Relaxed point defects in Pd2Cd (Pnma)

Each is one defect in a periodic cell, named by the atoms that it adds and removes. Nearby atoms may have rearranged, and its site needn't be the most stable one. Unless it was free, the lattice is the bulk crystal's, which may come from another functional.

One Pd vacancy (Cd16Pd31), relaxed in r2SCAN:
47
Lattice="-5.6031 -8.3369 0 5.6031 -8.3369 0 5.6031 0 8.3384" pbc="T T T"
Pd 1.991 -9.359 0.641
Pd 1.991 -5.23 0.641
Pd 1.998 -13.566 0.675
Pd -3.605 -9.361 0.675
Cd -0.846 -13.545 0.766
Cd -0.832 -9.373 0.759
Cd 4.757 -9.382 0.766
Cd -0.832 -5.216 0.759
Pd 0.516 -11.464 2.046
Pd 0.524 -7.295 2.022
Pd 0.516 -3.125 2.046
Pd 3.297 -11.491 2.124
Pd -2.287 -7.295 2.134
Pd 3.329 -7.295 2.142
Pd 6.102 -7.295 2.094
Pd 3.297 -3.099 2.124
Cd 1.949 -9.376 3.398
Cd 1.949 -5.214 3.398
Cd 1.903 -13.622 3.454
Pd -0.824 -9.366 3.514
Pd 4.767 -9.422 3.502
Pd -0.824 -5.224 3.514
Pd 4.767 -5.168 3.502
Cd 1.903 -0.968 3.454
Pd 0.797 -11.47 4.816
Pd 6.4 -11.457 4.816
Pd 0.825 -7.295 4.818
Cd 3.624 -11.482 4.936
Cd 3.801 -7.295 4.932
Cd 3.624 -3.107 4.936
Cd 3.628 -15.632 4.953
Pd 2.293 -13.539 6.222
Pd 2.3 -9.361 6.208
Pd 7.896 -9.388 6.222
Pd 2.3 -5.228 6.208
Pd 5.095 -13.556 6.291
Pd -0.508 -9.371 6.291
Pd 5.096 -9.405 6.275
Pd 5.096 -5.184 6.275
Cd 6.444 -7.295 7.424
Cd 6.461 -11.481 7.573
Cd 0.846 -7.295 7.581
Cd 6.461 -3.109 7.573
Pd 3.614 -11.456 7.691
Pd 3.627 -7.295 7.673
Pd 9.193 -7.295 7.689
Pd 3.614 -3.133 7.691
